Relaxed structures: P-31m Ta2N(10-10) on P42/mnm SnO2(100)

3 cells of Ta2N(10-10) on 5 of SnO2(100), with [0001] along [010]; the film is strained by +1.2% and −3.5% in the plane and +1.5% along its normal. The learned potential PET-MAD placed the film on the substrate, for up to three pairs of terminations. DFT then relaxed up to 6 Å on each side of the interface, with the rest of the substrate held and the rest of the film rigid, and the same atoms of each slab alone.

The interface (27 N, 80 O, 40 Sn and 54 Ta atoms), relaxed in r2SCAN+rVV10:
201
Lattice="0 4.7519 0 -16.0241 0 0 0 0 46.08" pbc="T T F"
O -12.82 1.725 6.624
O -9.615 1.725 6.624
O -6.41 1.725 6.624
O -3.206 1.725 6.624
O -0.001 1.725 6.624
Sn -14.423 2.321 7.659
Sn -11.218 2.321 7.659
Sn -8.013 2.321 7.659
Sn -4.808 2.321 7.659
Sn -1.603 2.321 7.659
O -12.819 3.425 8.518
O -9.614 3.425 8.518
O -6.41 3.425 8.518
O -3.205 3.425 8.518
O 0 3.425 8.518
O -14.423 0.973 9.176
O -11.218 0.973 9.176
O -8.013 0.973 9.176
O -4.809 0.973 9.176
O -1.604 0.973 9.176
Sn -12.821 0.005 10.061
Sn -9.616 0.005 10.061
Sn -6.411 0.005 10.061
Sn -3.206 0.005 10.061
Sn -0.001 0.005 10.061
O -14.423 3.822 10.968
O -11.218 3.822 10.968
O -8.013 3.822 10.968
O -4.809 3.822 10.968
O -1.604 3.822 10.968
O -12.819 1.451 11.52
O -9.614 1.451 11.52
O -6.41 1.451 11.52
O -3.205 1.451 11.52
O 0 1.451 11.52
Sn -14.422 2.376 12.432
Sn -11.217 2.376 12.432
Sn -8.012 2.376 12.432
Sn -4.807 2.376 12.432
Sn -1.602 2.376 12.432
O -12.819 3.3 13.356
O -9.614 3.3 13.356
O -6.41 3.3 13.356
O -3.205 3.3 13.356
O 0 3.3 13.356
O -14.422 0.923 13.885
O -11.217 0.923 13.885
O -8.012 0.923 13.885
O -4.807 0.923 13.885
O -1.602 0.923 13.885
Sn -12.819 0 14.809
Sn -9.614 0 14.809
Sn -6.41 0 14.809
Sn -3.205 0 14.809
Sn 0 0 14.809
O -14.422 3.828 15.732
O -11.217 3.828 15.732
O -8.012 3.828 15.732
O -4.807 3.828 15.732
O -1.602 3.828 15.732
O -12.819 1.452 16.261
O -9.614 1.452 16.261
O -6.41 1.452 16.261
O -3.205 1.452 16.261
O 0 1.452 16.261
Sn -14.422 2.376 17.184
Sn -11.217 2.376 17.184
Sn -8.012 2.376 17.184
Sn -4.807 2.376 17.184
Sn -1.602 2.376 17.184
O -12.819 3.3 18.108
O -9.614 3.3 18.108
O -6.41 3.3 18.108
O -3.205 3.3 18.108
O 0 3.3 18.108
O -14.422 0.923 18.637
O -11.217 0.923 18.637
O -8.012 0.923 18.637
O -4.807 0.923 18.637
O -1.602 0.923 18.637
Sn -12.819 0 19.561
Sn -9.614 0 19.561
Sn -6.41 0 19.561
Sn -3.205 0 19.561
Sn 0 0 19.561
O -11.226 3.832 20.513
O -8.012 3.84 20.51
O -4.812 3.85 20.538
O -14.426 3.87 20.523
O -1.591 3.86 20.491
O -3.233 1.51 20.95
O -6.398 1.443 21.043
O -16.001 1.482 21.016
O -12.84 1.46 21.01
O -9.622 1.468 20.967
Sn -11.217 2.323 21.93
Sn -14.416 2.408 21.924
Sn -8.024 2.35 21.918
Sn -1.621 2.406 21.886
Sn -4.805 2.356 21.978
O -12.816 3.214 22.934
O -9.632 3.174 22.922
O -3.188 3.221 22.922
O -6.447 3.234 22.951
O -16.015 3.28 22.967
O -1.694 0.782 23.082
O -11.217 0.726 23.274
O -8.075 0.859 23.331
O -4.762 0.835 23.432
O -14.38 0.955 23.44
Sn -0.099 0.295 24.102
Sn -6.404 0.028 24.316
Sn -3.193 4.639 24.429
Sn -12.788 4.7 24.358
Sn -9.626 4.678 24.351
O -4.778 3.338 25.156
O -0.739 1.744 25.496
O -11.539 1.866 25.659
O -0.174 4.178 25.886
O -7.027 2.738 26.622
Ta -5.068 2.843 26.949
Ta -1.644 0.614 26.997
Ta -7.199 0.639 27.054
Ta -12.409 0.691 27.13
N -14.207 1.649 27.148
Ta -15.931 2.669 27.113
Ta -10.65 2.748 27.107
N -8.991 1.605 27.215
N -3.404 1.697 27.152
Ta -4.35 0.459 28.549
N -11.543 4.056 28.537
N -6.154 4.108 28.497
N -0.808 4.058 28.507
Ta -13.324 2.885 28.645
Ta -7.977 2.914 28.563
Ta -2.596 2.902 28.611
Ta -15.024 0.428 28.658
Ta -9.749 0.441 28.658
Ta -7.04 0.509 30.094
Ta -1.712 0.469 30.107
N -8.825 1.709 30.149
N -3.501 1.686 30.131
Ta -15.974 2.885 30.148
Ta -10.646 2.882 30.147
Ta -5.285 2.916 30.115
Ta -12.398 0.456 30.163
N -14.197 1.666 30.174
Ta -15.082 0.477 31.713
Ta -9.719 0.493 31.704
Ta -4.388 0.48 31.669
N -11.52 1.677 31.695
N -6.168 1.687 31.662
N -0.84 1.672 31.679
Ta -13.304 2.869 31.703
Ta -7.949 2.895 31.668
Ta -2.617 2.873 31.697
Ta -12.406 0.476 33.224
Ta -7.064 0.476 33.224
Ta -1.723 0.476 33.224
Ta -15.968 2.883 33.221
Ta -10.626 2.883 33.221
Ta -5.285 2.883 33.221
N -14.185 4.056 33.222
N -8.844 4.056 33.222
N -3.502 4.056 33.222
Ta -15.072 0.478 34.773
Ta -9.73 0.478 34.773
Ta -4.389 0.478 34.773
N -11.515 1.678 34.769
N -6.174 1.678 34.769
N -0.833 1.678 34.769
Ta -13.3 2.878 34.776
Ta -7.959 2.878 34.776
Ta -2.618 2.878 34.776
Ta -12.394 0.469 36.298
Ta -7.053 0.469 36.298
Ta -1.712 0.469 36.298
N -14.186 1.678 36.324
N -8.845 1.678 36.324
N -3.503 1.678 36.324
Ta -15.979 2.886 36.3
Ta -10.638 2.886 36.3
Ta -5.297 2.886 36.3
Ta -15.098 0.472 37.87
Ta -9.757 0.472 37.87
Ta -4.415 0.472 37.87
Ta -13.271 2.881 37.874
Ta -7.929 2.881 37.874
Ta -2.588 2.881 37.874
N -11.512 4.055 37.919
N -6.171 4.055 37.919
N -0.83 4.055 37.919
Ta -12.452 0.672 39.267
Ta -7.11 0.672 39.267
Ta -1.769 0.672 39.267
Ta -15.915 2.687 39.276
Ta -10.574 2.687 39.276
Ta -5.232 2.687 39.276
N -14.188 1.674 39.427
N -8.847 1.674 39.427
N -3.506 1.674 39.427

The strained slab of P-31m Ta2N(10-10) alone (27 N and 54 Ta atoms), relaxed in r2SCAN+rVV10:
81
Lattice="0 4.7519 0 -16.0241 0 0 0 0 25.6" pbc="T T F"
N -14.232 1.699 6.646
N -8.891 1.699 6.647
N -3.55 1.699 6.646
Ta -12.52 0.66 6.787
Ta -7.178 0.66 6.787
Ta -1.837 0.66 6.787
Ta -15.945 2.737 6.787
Ta -10.603 2.737 6.787
Ta -5.262 2.737 6.787
Ta -15.137 0.494 8.144
Ta -9.796 0.494 8.144
Ta -4.454 0.494 8.144
Ta -13.328 2.903 8.144
Ta -7.987 2.903 8.144
Ta -2.645 2.903 8.144
N -11.562 4.074 8.126
N -6.22 4.074 8.126
N -0.879 4.074 8.126
Ta -12.441 0.494 9.711
Ta -7.099 0.494 9.711
Ta -1.758 0.494 9.711
N -14.232 1.699 9.724
N -8.891 1.699 9.724
N -3.55 1.699 9.724
Ta -10.682 2.903 9.71
Ta -5.341 2.903 9.711
Ta 0 2.903 9.711
Ta -15.114 0.497 11.258
Ta -9.772 0.497 11.258
Ta -4.431 0.497 11.258
N -11.562 1.699 11.263
N -6.221 1.699 11.263
N -0.879 1.699 11.263
Ta -13.351 2.901 11.259
Ta -8.01 2.901 11.259
Ta -2.669 2.901 11.259
Ta -12.452 0.496 12.801
Ta -7.111 0.496 12.801
Ta -1.769 0.496 12.801
Ta -16.014 2.902 12.798
Ta -10.672 2.902 12.798
Ta -5.331 2.902 12.798
N -14.231 4.075 12.799
N -8.89 4.075 12.799
N -3.549 4.075 12.799
N -11.561 1.698 14.347
N -6.22 1.698 14.347
N -0.879 1.698 14.347
Ta -15.118 0.498 14.351
Ta -9.776 0.498 14.351
Ta -4.435 0.498 14.351
Ta -13.346 2.897 14.354
Ta -8.005 2.897 14.354
Ta -2.663 2.897 14.354
Ta -12.44 0.488 15.875
Ta -7.099 0.488 15.875
Ta -1.758 0.488 15.875
N -14.232 1.698 15.902
N -8.891 1.698 15.902
N -3.549 1.698 15.902
Ta -10.684 2.906 15.877
Ta -5.343 2.906 15.877
Ta -0.001 2.906 15.877
Ta -15.144 0.492 17.447
Ta -9.803 0.492 17.447
Ta -4.461 0.492 17.447
Ta -13.317 2.901 17.452
Ta -7.975 2.901 17.452
Ta -2.634 2.901 17.452
N -11.558 4.074 17.497
N -6.217 4.074 17.497
N -0.876 4.074 17.497
Ta -12.498 0.691 18.845
Ta -7.156 0.691 18.845
Ta -1.815 0.691 18.845
Ta -15.961 2.706 18.853
Ta -10.62 2.706 18.853
Ta -5.278 2.706 18.853
N -14.234 1.694 19.004
N -8.893 1.694 19.004
N -3.551 1.694 19.004
